Relaxed structures from a DFT study of an As vacancy near the interface of Al2O3 on cation-terminated In0.5Ga0.5As(001)

They can include metastable forms and reference structures, such as a clean host or a free molecule. Learned potentials proposed many of the starting structures, and made any amorphous part.

A periodic cell (Al58As47Ga28H2In28O98, charge -2, net moment 1 μB), relaxed in r2SCAN:
261
Lattice="11.849 0 0 0 11.7451 0 0.4268 0.5867 31.418" pbc="T T T"
In 6.546 5.633 0.021
In 0.598 0.123 0.131
O 7.982 10.743 0.248
Ga 2.68 3.321 0.252
In 11.318 6.535 0.345
In 6.662 0.744 0.537
Ga 3.039 9.214 0.935
Ga 8.943 9.278 0.918
As 4.437 4.667 1.519
As 10.063 4.604 1.578
As 1.628 7.414 1.745
As 7.532 7.455 1.786
As 4.617 10.809 1.815
As 1.733 1.687 1.887
As 10.618 10.71 1.917
In 5.967 2.769 2.739
In 11.85 3.31 2.989
Ga 3.138 6.033 3.172
Ga 8.934 5.99 3.233
In 5.941 9.026 3.168
In 0.166 8.967 3.312
Ga 3.113 0.244 3.357
Ga 9.37 11.738 3.657
As 7.48 4.409 4.496
As 1.701 4.587 4.603
As 4.465 1.765 4.712
As 10.409 1.854 4.738
As 10.301 7.519 4.685
As 4.388 7.567 4.684
As 7.619 10.424 4.711
As 1.731 10.479 4.758
In 6.019 5.99 6.011
In 6.029 0.238 6.138
Ga 3.05 3.177 6.131
Ga 8.888 3.192 6.134
In 0.119 6.07 6.093
In 0.125 0.247 6.166
Ga 3.063 9.017 6.201
Ga 8.985 8.969 6.187
As 1.704 1.721 7.636
As 7.61 1.69 7.637
As 4.406 4.643 7.597
As 10.327 4.629 7.578
As 7.569 7.494 7.574
As 1.669 7.553 7.622
As 4.442 10.5 7.626
As 10.336 10.503 7.6
Ga 8.986 6.098 9.047
Ga 3.067 0.23 9.074
Ga 8.981 0.218 9.078
In 6.005 3.184 9.077
In 11.906 3.164 9.08
Ga 3.049 6.097 9.061
In 6.01 8.995 9.074
In 11.92 9.035 9.08
As 4.414 1.71 10.549
As 1.658 4.667 10.532
As 7.626 4.661 10.534
As 1.667 10.523 10.527
As 7.611 10.484 10.534
As 10.333 1.679 10.561
As 4.409 7.531 10.552
As 10.335 7.548 10.554
Ga 3.004 9.012 11.949
In 6.057 0.266 12.001
Ga 3.031 3.205 11.97
Ga 8.988 3.201 11.993
In 6.05 6.116 12.046
Ga 8.961 9.013 12.005
In 11.936 11.968 12.045
In 11.943 6.115 12.068
As 4.393 10.482 13.338
As 1.646 1.801 13.451
As 7.625 1.79 13.476
As 4.42 4.629 13.465
As 10.358 4.615 13.532
As 1.664 7.627 13.541
As 10.314 10.463 13.477
As 7.641 7.572 13.552
Ga 3.071 12.01 14.718
Ga 3.059 6.099 14.913
In 5.996 9.138 14.885
Ga 8.994 12.02 14.87
In 5.958 3.165 15.002
Ga 9.017 6.062 15.039
In 11.951 3.209 15.091
In 11.793 8.971 15.057
As 1.605 10.692 16.184
As 4.477 1.454 16.331
As 7.456 10.78 16.299
As 4.495 7.561 16.366
As 10.372 1.579 16.48
As 7.637 4.536 16.51
As 1.787 4.701 16.484
As 10.352 7.437 16.679
Ga 2.889 9.05 17.401
Ga 8.75 9.139 17.48
Ga 3.081 2.915 17.623
In 6.422 6.453 17.776
In 0.444 0.493 17.994
Ga 8.902 2.848 17.989
O 1.534 7.982 18.15
In 6.098 0.432 18.284
In 0.438 6.172 18.265
O 7.375 8.177 18.385
O 1.63 2.132 18.598
O 7.889 1.544 18.942
O 4.356 3.337 18.949
H 9.704 3.743 18.978
O 2.797 10.037 19.08
O 8.738 10.188 19.124
O 3.417 6.04 19.506
O 4.337 0.718 19.63
Al 1.352 8.966 19.579
Al 7.215 9.312 19.749
O 5.708 10.231 19.7
O 0.767 4.647 19.785
Al 4.617 4.849 19.779
O 6.113 5.836 19.788
O 11.507 9.359 19.822
O 11.668 11.785 19.932
Al 1.182 2.978 20.079
Al 10.197 10.664 20.106
Al 4.038 10.796 20.133
O 11.841 7.01 20.506
Al 4.405 2.263 20.586
Al 8.047 1.515 20.752
O 11.501 2.524 20.848
O 6.309 2.238 20.917
O 2.304 8.347 20.945
Al 3.139 6.84 20.981
O 9.606 0.527 21.116
O 2.634 2.948 21.097
O 7.234 8.234 21.196
Al 0.503 5.552 21.251
Al 6.235 6.738 21.345
Al 11.034 8.381 21.341
O 4.785 4.054 21.38
O 9.624 9.586 21.418
O 8.605 3.136 21.515
Al 11.462 0.847 21.592
O 3.208 10.659 21.797
Al 6.749 3.725 21.921
O 7.386 11.973 21.945
Al 10.334 3.32 21.961
O 2.172 5.695 21.996
O 4.59 6.958 21.974
O 4.347 1.236 22.204
O 10.994 4.951 22.233
O 1.274 0.956 22.383
Al 3.109 4.108 22.43
O 6.958 5.478 22.368
O 9.921 7.435 22.472
Al 8.525 8.6 22.496
O 0.372 9.099 22.518
Al 2.189 9.284 22.457
Al 6.028 1.127 22.64
Al 9.021 11.538 22.811
Al 2.903 12.143 22.823
O 10.903 11.488 23.019
O 11.033 2.405 23.307
O 6.572 2.738 23.381
Al 10.3 6.068 23.48
O 1.636 3.779 23.594
O 2.925 8.145 23.62
O 4.19 4.778 23.702
O 8.591 10.011 23.672
Al 1.05 2.099 23.776
Al 3.836 6.592 23.792
O 7.646 7.74 23.844
Al 11.844 10.271 23.813
O 8.883 1.195 23.984
Al 7.261 6.051 24.058
O 1.824 10.367 24.074
O 8.97 5.229 24.244
O 6.222 0.508 24.416
O 2.823 1.312 24.367
O 11.765 6.401 24.443
Al 7.38 1.82 24.634
Al 1.201 5.147 24.699
O 5.339 6.865 24.684
Al 10.34 1.725 24.942
Al 2.434 9.005 25.09
Al 8.206 8.996 25.102
O 12.121 1.445 25.216
Al 5.065 4.643 25.235
O 6.817 4.817 25.248
O 2.63 6.006 25.207
O 11.05 9.604 25.23
O 6.394 9.604 25.393
O 9.504 7.636 25.572
Al 8.569 4.203 25.709
Al 11.428 7.808 25.714
O 10.268 3.401 25.843
Al 3.749 1.461 25.883
Al 5.439 8.206 25.855
Al 6.13 11.276 25.908
O 4.667 3.034 25.961
O 7.887 2.574 26.095
O 1.27 8.36 26.218
O 3.763 8.758 26.2
O 9.776 0.552 26.338
O 1.07 4.328 26.278
O 4.61 11.815 26.548
O 8.612 9.77 26.698
Al 10.313 10.542 26.693
Al 0.827 1.031 26.792
O 4.499 5.403 26.842
Al 2.625 5.137 26.995
O 2.454 1.492 27.121
Al 11.5 3.661 27.106
O 11.157 6.61 27.073
Al 9.396 6.745 27.081
O 6.57 7.536 27.077
O 12.148 11.174 27.054
O 8.692 5.153 27.221
O 6.995 12.108 27.268
Al 8.486 1.362 27.457
Al 2.645 8.106 27.593
Al 4.829 3.694 27.724
O 11.63 2.033 27.825
O 1.928 6.476 27.968
Al 5.559 6.412 28.108
Al 7.649 8.949 28.068
O 3.095 3.832 28.182
O 10.848 9.46 28.187
O 6.162 4.714 28.438
O 4.18 7.597 28.425
O 4.934 2.13 28.473
Al 12.121 6.228 28.48
O 8.859 7.562 28.486
O 6.065 9.784 28.47
Al 5.5 12.151 28.481
O 8.527 2.821 28.64
Al 0.466 10.317 28.559
Al 7.883 4.449 28.652
O 11.778 4.499 28.685
O 2.056 9.513 28.685
Al 3.113 1.957 28.775
O 9.325 12.217 28.921
Al 10.907 1.181 29.228
O 3.759 11.918 29.181
Al 10.01 8.539 29.493
Al 5.227 8.603 29.452
O 8.488 9.651 29.527
O 6.22 7.162 29.733
O 11.452 7.232 29.697
O 11.958 11.598 29.743
Al 3.072 10.486 29.816
O 1.712 2.107 29.885
Al 8.136 11.296 29.918
O 6.605 12.169 29.939
Al 0.607 3.508 30.047
O 8.238 4.841 30.341
O 10.937 2.515 30.428
O 4.218 9.382 30.611
Ga 8.915 2.961 30.666
H 4.076 3.208 30.658
O 1.479 4.61 31.084
O 10.429 8.835 31.215
O 2.212 10.771 31.315

A periodic cell (Al58As47Ga28H2In28O98, charge +2, net moment 1 μB), relaxed in r2SCAN:
261
Lattice="11.849 0 0 0 11.7451 0 0.4268 0.5867 31.418" pbc="T T T"
O 7.92 10.761 0.178
In 11.418 6.764 0.283
In 6.083 0.155 0.403
Ga 2.709 3.56 0.748
Ga 2.925 9.211 0.927
Ga 8.981 9.378 0.867
H 6.446 1.749 1.156
As 4.644 4.742 1.602
As 10.338 4.71 1.611
As 7.614 7.488 1.736
As 1.59 7.457 1.843
As 1.74 1.632 1.855
As 10.628 10.811 1.895
As 4.5 10.613 2.024
In 6.178 3.014 3.007
In 0.073 3.184 3.153
Ga 3.14 6.048 3.233
Ga 8.928 6.063 3.253
In 6.03 8.914 3.285
In 0.127 9.082 3.353
Ga 3.112 0.296 3.458
Ga 9.339 11.77 3.646
As 1.726 4.598 4.65
As 4.54 1.795 4.721
As 7.608 4.56 4.669
As 4.393 7.543 4.748
As 10.347 7.533 4.69
As 7.638 10.435 4.741
As 10.393 1.833 4.808
As 1.738 10.519 4.809
In 6.059 0.247 6.202
Ga 3.101 3.185 6.182
In 0.147 6.103 6.158
In 6.042 6.058 6.171
Ga 9.009 8.976 6.225
In 0.144 0.265 6.263
Ga 8.968 3.232 6.26
Ga 3.08 9.048 6.255
As 10.356 10.501 7.638
As 1.751 1.742 7.676
As 7.649 1.706 7.676
As 4.437 4.638 7.655
As 10.392 4.663 7.659
As 7.616 7.55 7.658
As 1.706 7.575 7.661
As 4.469 10.515 7.664
Ga 3.097 0.242 9.131
Ga 9.015 0.226 9.135
In 6.038 3.18 9.145
Ga 3.082 6.112 9.117
Ga 9.019 6.12 9.123
In 11.946 9.046 9.135
In 11.967 3.18 9.156
In 6.039 9.04 9.153
As 4.443 1.715 10.593
As 10.376 1.689 10.597
As 1.702 4.691 10.581
As 7.65 4.672 10.575
As 4.446 7.545 10.591
As 10.37 7.563 10.6
As 1.693 10.535 10.563
As 7.647 10.513 10.588
Ga 3.064 3.216 12.016
Ga 9.019 3.208 12.031
Ga 3.033 9.023 11.987
In 11.969 0.232 12.103
In 6.086 0.281 12.057
In 6.077 6.125 12.102
In 11.973 6.126 12.117
Ga 8.991 9.023 12.05
As 4.422 10.489 13.362
As 1.682 1.815 13.489
As 7.658 1.802 13.504
As 4.439 4.641 13.499
As 10.339 10.468 13.507
As 10.383 4.625 13.555
As 1.692 7.642 13.563
As 7.676 7.58 13.588
Ga 3.103 12.011 14.743
Ga 9.02 0.282 14.895
Ga 3.081 6.119 14.938
In 6.008 9.129 14.911
In 5.995 3.185 15.024
In 11.955 3.207 15.119
Ga 9.043 6.058 15.068
In 11.829 8.984 15.084
As 1.636 10.703 16.194
As 4.512 1.468 16.332
As 7.478 10.77 16.3
As 4.516 7.557 16.389
As 10.391 1.571 16.496
As 7.672 4.542 16.525
As 1.788 4.717 16.481
As 10.392 7.435 16.685
Ga 2.921 9.061 17.406
Ga 8.774 9.12 17.492
Ga 3.088 2.921 17.615
In 6.449 6.447 17.786
In 0.464 0.486 18.003
Ga 8.905 2.825 17.992
O 1.535 8.02 18.138
In 6.102 0.405 18.272
In 0.512 6.202 18.29
O 7.393 8.175 18.384
O 1.638 2.139 18.572
O 7.866 1.513 18.911
O 4.355 3.359 18.928
H 9.682 3.703 19.008
O 2.821 10.047 19.074
O 8.76 10.183 19.111
O 3.382 6.052 19.499
O 4.352 0.728 19.589
Al 1.36 9.006 19.572
Al 7.233 9.32 19.743
O 5.74 10.274 19.655
O 0.748 4.646 19.752
Al 4.594 4.87 19.768
O 6.091 5.852 19.782
O 11.504 9.352 19.811
O 11.696 11.771 19.934
Al 1.177 2.978 20.053
Al 10.209 10.663 20.102
Al 4.053 10.813 20.125
Al 4.397 2.279 20.549
O 11.824 6.989 20.462
Al 8.05 1.507 20.725
O 11.499 2.519 20.816
O 6.303 2.239 20.883
O 2.289 8.356 20.935
Al 3.122 6.85 20.98
O 9.614 0.521 21.09
O 2.627 2.962 21.068
Al 0.496 5.541 21.231
O 7.219 8.245 21.189
Al 6.23 6.744 21.341
Al 11.027 8.367 21.32
O 4.778 4.064 21.363
O 9.619 9.587 21.415
O 8.599 3.13 21.484
Al 11.466 0.849 21.585
O 3.215 10.657 21.787
Al 10.329 3.309 21.925
Al 6.744 3.732 21.88
O 7.383 11.966 21.903
O 2.158 5.695 21.991
O 4.58 6.953 21.974
O 4.331 1.251 22.155
O 10.993 4.936 22.214
O 1.276 0.959 22.368
Al 3.113 4.105 22.412
O 6.958 5.477 22.351
O 9.912 7.42 22.454
Al 8.517 8.589 22.484
O 0.358 9.074 22.507
Al 2.178 9.286 22.452
Al 6.017 1.142 22.562
Al 9.019 11.518 22.778
Al 2.904 12.151 22.785
O 10.9 11.483 23.015
O 11.041 2.392 23.27
O 6.546 2.75 23.339
Al 10.295 6.046 23.455
O 1.644 3.774 23.581
O 2.92 8.139 23.613
O 4.182 4.769 23.708
O 8.572 10.002 23.665
Al 1.053 2.098 23.76
Al 3.851 6.594 23.761
O 7.636 7.717 23.832
Al 11.818 10.242 23.8
O 8.88 1.198 23.927
Al 7.287 6.018 24.039
O 1.793 10.35 24.066
O 8.972 5.207 24.241
O 6.194 0.516 24.337
O 2.827 1.302 24.343
O 11.752 6.387 24.434
Al 7.377 1.819 24.552
Al 1.201 5.144 24.664
O 5.306 6.843 24.725
Al 10.347 1.727 24.884
Al 2.4 8.992 25.074
Al 8.196 8.969 25.084
O 12.129 1.497 25.225
Al 5.066 4.641 25.241
O 2.631 6.019 25.204
O 11.019 9.572 25.223
O 6.816 4.81 25.253
O 6.37 9.573 25.372
O 9.475 7.6 25.586
Al 8.57 4.171 25.706
Al 11.393 7.778 25.698
O 10.278 3.407 25.828
Al 6.117 11.263 25.778
Al 3.721 1.448 25.85
Al 5.398 8.199 25.865
O 7.864 2.541 26.033
O 4.588 3.042 26.023
O 9.792 0.529 26.249
O 1.238 8.339 26.207
O 3.725 8.786 26.212
O 1.094 4.349 26.265
O 4.617 11.805 26.516
O 8.589 9.741 26.694
Al 10.291 10.531 26.671
Al 0.744 1.051 26.817
Al 2.628 5.252 26.91
O 4.521 5.37 26.894
O 12.114 11.176 27.046
O 2.425 1.434 27.128
Al 11.512 3.699 27.095
O 11.119 6.54 27.067
Al 9.352 6.682 27.075
O 6.542 7.535 27.102
O 6.994 12.045 27.159
Al 8.494 1.292 27.328
O 8.674 5.081 27.261
Al 2.598 8.147 27.581
Al 4.779 3.646 27.781
O 11.61 2.099 27.87
O 1.908 6.522 27.966
Al 7.611 8.911 28.027
Al 5.577 6.359 28.115
O 10.807 9.476 28.213
O 3.01 4.002 28.266
Al 5.521 11.915 28.317
O 4.156 7.592 28.413
O 6.004 9.802 28.447
O 4.854 2.038 28.508
O 8.778 2.677 28.503
O 6.203 4.603 28.515
Al 12.107 6.253 28.459
O 8.833 7.521 28.477
Al 12.205 10.427 28.603
Al 3.18 1.516 28.739
Al 7.964 4.205 28.673
O 12.034 4.494 28.732
O 1.912 9.491 28.73
O 9.301 12.059 28.782
O 3.812 11.647 29.104
Al 10.598 1.441 29.216
Al 5.184 8.591 29.435
Al 1.719 3.846 29.502
Al 9.958 8.527 29.458
O 8.399 9.56 29.553
O 6.193 7.146 29.73
O 11.361 7.17 29.708
O 11.84 11.816 29.691
Al 2.985 10.349 29.838
Al 8.157 11.245 29.824
O 6.58 12.054 29.8
O 2.021 2.135 29.906
O 8.407 4.772 30.364
O 10.708 2.442 30.694
O 4.154 9.296 30.654
O 2.022 4.79 30.935
Ga 9.901 3.976 31.161
O 10.467 8.928 31.161
O 2.164 10.847 31.302
In 0.916 0.861 31.397
In 7.076 6.294 31.368

A periodic cell (Al58As47Ga28H2In28O98, charge +1), relaxed in r2SCAN:
261
Lattice="11.849 0 0 0 11.7451 0 0.4268 0.5867 31.418" pbc="T T T"
In 6.568 5.668 0.013
In 0.446 0.229 0.054
O 7.895 10.797 0.166
In 11.434 6.814 0.306
In 6.048 0.186 0.358
H 6.269 1.898 0.558
Ga 2.815 3.525 0.765
Ga 8.992 9.438 0.876
Ga 2.95 9.219 0.953
As 10.36 4.72 1.595
As 4.822 4.488 1.747
As 7.617 7.52 1.712
As 1.756 1.64 1.868
As 1.605 7.482 1.895
As 4.539 10.64 2.026
As 10.502 10.972 1.955
In 6.664 2.542 3.153
In 0.075 3.186 3.171
Ga 3.235 5.988 3.206
Ga 8.927 6.082 3.221
In 6.088 8.958 3.312
In 0.07 9.204 3.332
Ga 8.851 0.505 3.37
Ga 3.148 0.331 3.459
As 1.758 4.603 4.638
As 4.597 1.806 4.727
As 7.632 4.565 4.654
As 4.415 7.555 4.716
As 10.361 7.56 4.657
As 7.682 10.497 4.723
As 10.376 1.829 4.79
As 1.763 10.541 4.795
In 0.168 6.126 6.116
In 6.053 6.061 6.137
In 6.057 0.205 6.213
In 0.128 0.284 6.208
Ga 3.133 3.193 6.17
Ga 9.039 3.284 6.238
Ga 3.089 9.046 6.231
Ga 9.02 9.017 6.177
As 1.759 1.74 7.645
As 7.672 1.726 7.637
As 7.638 7.561 7.62
As 10.371 10.517 7.622
As 4.458 4.652 7.65
As 10.431 4.703 7.666
As 1.717 7.582 7.65
As 4.462 10.5 7.681
Ga 3.095 0.252 9.116
Ga 9.021 0.251 9.103
In 0.145 3.189 9.131
In 6.067 3.179 9.117
Ga 3.096 6.12 9.104
Ga 9.032 6.144 9.106
In 6.06 9.028 9.133
In 11.955 9.061 9.112
As 4.454 1.726 10.576
As 10.39 1.705 10.581
As 1.718 4.697 10.577
As 7.664 4.684 10.562
As 4.458 7.552 10.589
As 10.38 7.583 10.595
As 1.698 10.543 10.56
As 7.659 10.523 10.568
In 6.094 0.286 12.033
Ga 3.078 3.221 12.005
Ga 9.029 3.217 12.015
Ga 3.042 9.031 11.977
Ga 8.998 9.039 12.038
In 11.971 0.243 12.088
In 6.086 6.125 12.09
In 11.979 6.133 12.099
As 4.431 10.498 13.357
As 1.691 1.819 13.483
As 7.665 1.806 13.492
As 4.449 4.646 13.499
As 10.391 4.634 13.549
As 10.344 10.48 13.506
As 1.699 7.645 13.557
As 7.684 7.587 13.58
Ga 3.108 12.015 14.739
Ga 9.02 0.288 14.89
Ga 3.085 6.121 14.934
In 6.012 9.131 14.902
In 6.003 3.185 15.016
In 11.961 3.211 15.107
Ga 9.047 6.065 15.061
In 11.833 8.988 15.073
As 1.64 10.704 16.194
As 4.515 1.474 16.333
As 7.48 10.771 16.3
As 4.519 7.562 16.388
As 10.392 1.579 16.492
As 7.675 4.546 16.524
As 1.79 4.719 16.482
As 10.396 7.44 16.683
Ga 2.92 9.06 17.408
Ga 8.771 9.119 17.492
Ga 3.086 2.923 17.617
In 6.445 6.445 17.788
In 0.46 0.489 17.996
Ga 8.905 2.828 17.992
O 1.537 8.018 18.145
In 6.1 0.404 18.27
In 0.509 6.2 18.291
O 7.394 8.171 18.389
O 1.637 2.138 18.577
O 7.866 1.513 18.912
O 4.35 3.357 18.935
H 9.678 3.7 19.016
O 2.821 10.043 19.081
O 8.759 10.179 19.114
O 3.376 6.047 19.508
O 4.351 0.723 19.593
Al 1.363 9.003 19.578
Al 7.233 9.315 19.748
O 5.738 10.267 19.663
O 0.739 4.64 19.757
Al 4.59 4.867 19.776
O 6.086 5.849 19.788
O 11.508 9.348 19.822
O 11.694 11.769 19.929
Al 1.172 2.974 20.059
Al 10.208 10.656 20.105
Al 4.053 10.809 20.132
O 11.818 6.983 20.467
Al 4.393 2.276 20.553
Al 8.049 1.502 20.725
O 11.497 2.513 20.829
O 6.3 2.235 20.884
O 2.287 8.351 20.944
Al 3.115 6.842 20.991
O 9.613 0.514 21.089
O 2.623 2.957 21.075
Al 0.486 5.535 21.238
O 7.216 8.237 21.194
Al 6.225 6.738 21.35
Al 11.026 8.36 21.328
O 4.773 4.058 21.37
O 9.614 9.577 21.415
O 8.596 3.123 21.49
Al 11.466 0.838 21.584
O 3.211 10.653 21.794
Al 10.325 3.303 21.939
Al 6.74 3.725 21.888
O 7.381 11.958 21.898
O 2.149 5.687 21.995
O 4.575 6.944 21.981
O 4.327 1.244 22.157
O 10.984 4.933 22.223
O 1.271 0.956 22.374
Al 3.105 4.1 22.422
O 6.952 5.47 22.36
O 9.911 7.412 22.461
Al 8.515 8.579 22.49
O 0.356 9.064 22.516
Al 2.175 9.28 22.462
Al 6.014 1.131 22.561
Al 9.021 11.507 22.778
Al 2.9 12.149 22.792
O 10.902 11.468 23.006
O 11.034 2.394 23.288
O 6.542 2.736 23.34
Al 10.284 6.04 23.471
O 1.636 3.768 23.591
O 2.916 8.13 23.62
O 4.176 4.761 23.719
O 8.57 9.992 23.667
Al 1.042 2.091 23.77
Al 3.847 6.587 23.778
O 7.64 7.706 23.837
Al 11.813 10.233 23.809
O 8.884 1.184 23.923
Al 7.269 6.012 24.054
O 1.789 10.34 24.075
O 6.195 0.497 24.327
O 2.82 1.297 24.349
O 8.96 5.199 24.252
O 11.743 6.377 24.448
Al 7.379 1.8 24.546
Al 1.191 5.135 24.679
O 5.31 6.844 24.724
Al 10.336 1.729 24.906
Al 2.394 8.98 25.084
Al 8.194 8.96 25.091
O 12.12 1.484 25.233
O 2.622 6.014 25.21
O 11.01 9.565 25.229
Al 5.056 4.617 25.255
O 6.803 4.797 25.26
O 6.366 9.558 25.371
O 9.473 7.588 25.6
Al 8.561 4.166 25.725
Al 11.385 7.768 25.717
Al 6.113 11.249 25.773
Al 3.709 1.436 25.863
O 10.278 3.41 25.852
Al 5.396 8.188 25.883
O 7.87 2.53 26.016
O 4.579 3.026 26.031
O 1.229 8.333 26.217
O 3.719 8.771 26.22
O 9.782 0.525 26.256
O 1.09 4.34 26.279
O 4.607 11.785 26.504
O 8.582 9.733 26.697
Al 10.282 10.527 26.682
Al 0.732 1.043 26.828
Al 2.62 5.245 26.925
O 4.509 5.361 26.893
O 2.414 1.421 27.135
Al 11.513 3.7 27.125
O 11.113 6.521 27.087
Al 9.345 6.673 27.095
O 6.54 7.511 27.108
O 12.107 11.166 27.053
O 6.985 12.038 27.144
Al 8.479 1.294 27.34
O 8.651 5.081 27.276
Al 2.594 8.138 27.596
Al 4.763 3.631 27.797
O 11.598 2.09 27.88
O 1.899 6.517 27.974
Al 7.607 8.901 28.037
Al 5.566 6.348 28.133
O 10.8 9.467 28.213
O 3.003 3.993 28.272
Al 5.503 11.897 28.305
O 4.149 7.58 28.423
O 5.991 9.771 28.427
O 4.831 2.016 28.507
O 8.686 2.674 28.5
O 6.171 4.598 28.53
Al 12.101 6.25 28.488
O 8.832 7.524 28.488
Al 12.203 10.409 28.608
Al 7.931 4.211 28.699
O 1.906 9.474 28.744
Al 3.158 1.493 28.757
O 12.05 4.49 28.764
O 9.305 12.065 28.786
O 3.794 11.621 29.094
Al 10.636 1.397 29.243
Al 5.182 8.579 29.447
Al 1.742 3.835 29.542
Al 9.952 8.534 29.478
O 8.396 9.568 29.551
O 6.183 7.132 29.749
O 11.359 7.183 29.728
O 11.857 11.793 29.699
Al 8.147 11.251 29.821
O 6.556 12.009 29.769
O 2.004 2.115 29.921
Al 2.974 10.336 29.86
O 8.399 4.783 30.372
O 10.692 2.442 30.682
O 4.156 9.291 30.664
O 2.13 4.775 30.954
Ga 9.894 3.982 31.153
O 10.483 8.978 31.166
O 2.167 10.838 31.327
